Relaxed surfaces of SmPd2Al3 (P6/mmm)

Miller indices refer to the conventional cell with roughly a = 5.4 Å, c = 4.2 Å. A slab's termination, or an adsorbate's site, needn't be the most stable one. Unless it was free, the lattice is the bulk crystal's, which may come from another functional.

A (10-10) slab (6 Al, 4 Pd and 2 Sm atoms), relaxed in RPBE with the first 6 atoms held:
12
Lattice="4.262 0 0 0 5.4898 0 0 0 23.3839" pbc="T T F"
Pd 0 0 6.791
Al 2.131 1.37 7.235
Al 2.131 4.12 7.235
Pd 0 2.745 7.908
Sm 0 0 9.65
Al 2.131 2.745 9.65
Pd 0 2.745 11.18
Al 2.131 1.379 12.041
Al 2.131 4.111 12.041
Pd 0 0 12.758
Sm 0 2.745 14.205
Al 2.131 0 14.412

A (10-10) slab with CO added as an adsorbate (12 Al, 1 C, 1 O, 8 Pd and 4 Sm atoms), relaxed in RPBE with the first 12 atoms held:
26
Lattice="4.262 5.4898 0 -4.262 5.4898 0 0 0 23.3839" pbc="T T F"
Pd 0 0 6.791
Pd 0 5.49 6.791
Al -2.131 4.12 7.235
Al 2.131 4.12 7.235
Al -2.131 6.86 7.235
Al 2.131 6.86 7.235
Pd 0 2.745 7.908
Pd 0 8.235 7.908
Sm 0 0 9.65
Al -2.131 2.745 9.65
Al 2.131 2.745 9.65
Sm 0 5.49 9.65
Pd 0.021 2.746 11.24
Pd -0.021 8.236 11.24
Al -2.131 4.12 11.995
Al 2.131 6.882 11.988
Al 2.131 4.118 12.091
Al -2.131 6.876 12.115
Pd -0.019 5.447 12.803
Pd 0.019 10.937 12.803
Sm 0.025 2.71 14.343
Sm -0.025 8.2 14.343
Al 2.131 5.707 14.388
Al -2.131 5.372 14.501
C -2.131 7.103 15.273
O 2.131 2.76 15.846

A (10-10) slab with CO added as an adsorbate (12 Al, 1 C, 1 O, 8 Pd and 4 Sm atoms), relaxed in RPBE with the first 12 atoms held:
26
Lattice="4.262 5.4898 0 -4.262 5.4898 0 0 0 23.3839" pbc="T T F"
Pd 0 0 6.791
Pd 0 5.49 6.791
Al -2.131 4.12 7.235
Al 2.131 4.12 7.235
Al -2.131 6.86 7.235
Al 2.131 6.86 7.235
Pd 0 2.745 7.908
Pd 0 8.235 7.908
Sm 0 0 9.65
Al -2.131 2.745 9.65
Al 2.131 2.745 9.65
Sm 0 5.49 9.65
Pd 0.019 2.742 11.2
Pd -0.021 8.227 11.21
Al -2.149 4.111 12.006
Al 2.147 4.122 12.028
Al -2.139 6.863 12.035
Al 2.137 6.867 12.01
Pd -4.244 5.476 12.849
Pd 0.007 5.466 12.767
Sm -0.025 2.751 14.28
Sm -0.067 8.157 14.321
Al -2.076 5.5 14.398
Al 2.153 5.535 14.392
C -2.057 7.585 15.616
O 1.201 2.174 16.331

A (10-10) slab with CO added as an adsorbate (12 Al, 1 C, 1 O, 8 Pd and 4 Sm atoms), relaxed in RPBE with the first 12 atoms held:
26
Lattice="4.262 5.4898 0 -4.262 5.4898 0 0 0 23.3839" pbc="T T F"
Pd 0 0 6.791
Pd 0 5.49 6.791
Al -2.131 4.12 7.235
Al 2.131 4.12 7.235
Al -2.131 6.86 7.235
Al 2.131 6.86 7.235
Pd 0 2.745 7.908
Pd 0 8.235 7.908
Sm 0 0 9.65
Al -2.131 2.745 9.65
Al 2.131 2.745 9.65
Sm 0 5.49 9.65
Pd 0.014 2.749 11.205
Pd -0.014 8.251 11.254
Al -2.156 4.137 11.986
Al 2.17 6.866 12.038
Al 2.174 4.105 12.128
Al -2.174 6.865 12.094
Pd -0.004 5.498 12.61
Pd -4.235 5.522 13.034
Sm -0.057 2.937 14.288
Sm 0.084 8.07 14.319
Al 2.053 5.517 14.526
Al -2.077 5.259 14.559
C 0.052 5.4 14.973
O -0.851 6.327 15.622

A (10-10) slab with CO added as an adsorbate (12 Al, 1 C, 1 O, 8 Pd and 4 Sm atoms), relaxed in RPBE with the first 12 atoms held:
26
Lattice="4.262 5.4898 0 -4.262 5.4898 0 0 0 23.3839" pbc="T T F"
Al -2.131 5.49 6.471
Al 2.131 5.49 6.471
Sm 0 2.745 6.661
Sm 0 8.235 6.661
Pd 0 0 8.114
Pd 0 5.49 8.114
Al -2.131 4.117 8.857
Al 2.131 4.117 8.857
Al -2.131 6.862 8.857
Al 2.131 6.862 8.857
Pd 0 2.745 9.65
Pd 0 8.235 9.65
Sm 0 0 11.191
Al -2.131 2.745 11.241
Al 2.131 2.745 11.241
Sm 0 5.49 11.173
Pd 0 2.754 12.918
Pd 0 8.224 12.917
Al -2.168 4.127 13.642
Al 2.167 4.127 13.642
Al -2.168 6.852 13.643
Al 2.167 6.852 13.642
Pd 0 5.489 14.03
Pd 4.261 5.488 14.385
C -0.005 10.964 16.363
O -0.009 10.948 17.516

A (10-10) slab (9 Al, 6 Pd and 3 Sm atoms), relaxed in r2SCAN with the first 6 atoms held:
18
Lattice="4.2131 0 0 0 5.4092 0 0 0 27.9521" pbc="T T F"
Pd 0 2.705 12.415
Al 2.107 1.352 13.195
Al 2.107 4.057 13.195
Pd 0 0 13.976
Al 2.107 0 15.538
Sm 0 2.705 15.538
Pd 0 0 8.065
Al 2.107 1.35 8.446
Al 2.107 4.059 8.446
Pd 0 2.705 9.082
Al 2.107 2.705 10.816
Sm 0 0 10.885
Pd 0 0 17.067
Al 2.107 1.349 17.907
Al 2.107 4.061 17.907
Pd 0 2.705 18.616
Sm 0 0 20.081
Al 2.107 2.705 20.235

A (11-21) slab (30 Al, 20 Pd and 10 Sm atoms), relaxed in r2SCAN:
60
Lattice="6.8564 0 0 -0.9101 13.6825 0 0 0 26.84" pbc="T T F"
Al 6.694 0.146 7.989
Al 0.813 2.394 8.808
Al 3.604 12.714 8.805
Sm 4.312 2.361 8.935
Al 4.15 5.928 8.891
Al 0.302 9.148 8.882
Pd 5.922 11.506 8.936
Pd 2.143 0.156 8.953
Pd 6.38 4.698 9.027
Pd 1.712 7.012 9.022
Sm 3.846 9.25 8.98
Al 1.95 4.601 9.83
Al 1.459 11.452 9.864
Pd 2.156 2.306 11.131
Al -0.218 3.398 11.124
Pd 4.231 4.527 11.146
Al 2.987 6.841 11.144
Al 6.174 10.249 11.143
Pd 3.778 11.387 11.134
Al 2.546 13.676 11.129
Sm 6.396 6.849 11.155
Pd 1.696 9.17 11.152
Sm -0.898 13.671 11.234
Al 4.496 2.204 12.292
Al 4.04 9.055 12.287
Al 2.363 1.002 13.419
Pd 0.005 2.158 13.419
Sm 2.134 4.419 13.42
Al 5.562 4.419 13.42
Pd 4.263 6.68 13.421
Al 1.905 7.835 13.421
Pd -0.448 8.978 13.419
Sm 1.679 11.26 13.42
Al 5.107 11.26 13.42
Pd 3.805 13.543 13.421
Al -0.229 6.634 14.548
Al -0.682 13.466 14.553
Sm 4.255 8.849 15.605
Al 1.281 1.997 15.696
Sm 4.727 1.989 15.685
Pd 0.036 4.31 15.694
Al 4.486 5.44 15.716
Pd 2.112 6.532 15.709
Al 0.811 8.844 15.711
Pd -0.421 11.134 15.706
Al 4.04 12.272 15.697
Pd 1.661 13.35 15.688
Al 2.318 4.237 17.01
Al 1.899 11.068 16.976
Pd 2.556 1.825 17.818
Pd 4.744 4.14 17.813
Al 0.117 2.91 17.949
Sm -0.045 6.477 17.905
Pd 2.125 8.682 17.887
Pd 4.292 11.014 17.904
Sm -0.489 13.271 17.86
Al 3.454 6.444 18.032
Al -0.246 9.807 18.035
Al 3.056 13.372 17.958
Al 4.43 8.692 18.851

A (11-20) slab (15 Al, 10 Pd and 5 Sm atoms), relaxed in r2SCAN:
30
Lattice="4.2131 0 0 0 9.3691 0 0 0 28.9831" pbc="T T F"
Al 2.107 2.131 7.951
Al 2.107 4.7 9.016
Sm 0 0 9.14
Pd 0 3.144 9.068
Pd 0 6.138 9.29
Al 2.107 7.091 10.313
Al 2.107 2.43 10.534
Al 2.107 0.009 11.745
Pd 0 1.564 11.799
Sm 0 4.696 11.816
Pd 0 7.835 11.802
Al 2.107 7.031 13.104
Al 2.107 2.352 13.163
Sm 0 0.026 14.492
Pd 0 3.152 14.492
Al 2.107 4.725 14.492
Pd 0 6.287 14.492
Al 2.107 2.352 15.82
Al 2.107 7.031 15.879
Al 2.107 0.009 17.238
Pd 0 1.564 17.184
Sm 0 4.696 17.167
Pd 0 7.835 17.181
Al 2.107 2.43 18.449
Al 2.107 7.091 18.67
Pd 0 6.138 19.693
Sm 0 0 19.843
Pd 0 3.144 19.915
Al 2.107 4.7 19.967
Al 2.107 2.131 21.033

A (20-21) slab (30 Al, 20 Pd and 10 Sm atoms), relaxed in r2SCAN:
60
Lattice="5.4092 0 0 0 19.2815 0 0 0 25.6958" pbc="T T F"
Sm 0 19.253 7.969
Pd 2.705 4.473 8.597
Pd 0 14.042 8.625
Al 2.705 1.868 8.663
Al 1.347 16.304 8.694
Al 4.062 16.304 8.694
Al 1.33 6.665 8.77
Al 4.079 6.665 8.77
Al 0 11.481 8.762
Pd 2.705 18.452 9.056
Pd 0 8.874 9.182
Sm 0 3.635 9.78
Sm 2.705 13.384 9.82
Pd 2.705 8.133 10.416
Pd 0 17.758 10.51
Al 1.356 0.72 10.739
Al 4.053 0.72 10.739
Al 2.705 5.536 10.823
Al 1.341 10.293 10.812
Al 4.068 10.293 10.812
Al 0 15.189 10.832
Pd 2.705 2.911 11.186
Pd 0 12.529 11.18
Sm 2.705 16.987 11.832
Sm 0 7.366 11.853
Pd 2.705 11.792 12.446
Pd 0 2.178 12.478
Al 1.352 4.385 12.848
Al 4.057 4.385 12.848
Al 1.352 14.026 12.848
Al 4.057 14.026 12.848
Al 0 18.874 12.834
Al 2.705 9.178 12.861
Pd 2.705 6.592 13.218
Pd 0 16.26 13.25
Sm 2.705 1.405 13.843
Sm 0 11.065 13.863
Pd 0 5.859 14.51
Pd 2.705 15.523 14.516
Al 0 3.234 14.873
Al 2.705 12.863 14.864
Al 1.364 17.759 14.884
Al 4.046 17.759 14.884
Al 1.348 8.051 14.957
Al 4.061 8.051 14.957
Pd 2.705 10.294 15.186
Pd 0 0.638 15.28
Sm 2.705 5.136 15.916
Sm 0 14.668 15.876
Pd 2.705 19.178 16.514
Pd 0 9.6 16.64
Al 1.375 2.106 16.926
Al 4.035 2.106 16.926
Al 2.705 16.571 16.934
Al 0 6.902 17.033
Al 1.358 11.748 17.002
Al 4.052 11.748 17.002
Pd 0 4.297 17.099
Pd 2.705 14.01 17.071
Sm 2.705 8.799 17.727

A (30-31) slab (21 Al, 14 Pd and 7 Sm atoms), relaxed in r2SCAN with the first 13 atoms held:
42
Lattice="5.4092 0 0 2.7046 13.4794 0 0 0 25.7092" pbc="T T F"
Al 2.705 9.876 11.39
Pd 5.409 2.865 12.123
Al 1.352 5.112 12.123
Al 4.057 5.112 12.123
Pd 2.705 7.358 12.123
Sm 5.409 11.851 12.123
Al 5.409 0.347 12.855
Sm 2.705 2.322 13.587
Pd 5.409 6.816 13.587
Al 4.057 9.062 13.587
Al 6.762 9.062 13.587
Pd 2.705 11.309 13.587
Al 5.409 4.298 14.319
Sm 5.409 0.011 8.019
Al 2.705 1.902 8.446
Al 4.051 10.647 9.119
Al 6.767 10.647 9.119
Pd 5.409 12.81 9.21
Sm 5.409 3.804 9.326
Pd 2.705 8.445 9.359
Al 2.705 5.917 9.873
Al 1.359 1.147 10.653
Al 4.05 1.147 10.653
Pd 2.705 3.408 10.661
Sm 5.409 7.881 10.686
Pd 2.705 12.359 10.718
Sm 2.705 6.303 15.008
Pd 5.409 10.783 15.001
Al 4.06 13.037 15.046
Al 6.758 13.037 15.046
Pd 5.409 1.791 15.134
Al 5.409 8.203 15.744
Pd 2.705 1.237 16.398
Sm 2.705 10.201 16.481
Al 1.37 3.45 16.567
Al 4.039 3.45 16.567
Pd 5.409 5.639 16.642
Al 5.409 12.213 17.247
Pd 2.705 5.343 17.672
Pd 5.409 9.683 17.733
Al 4.059 7.467 17.956
Al 6.759 7.467 17.956
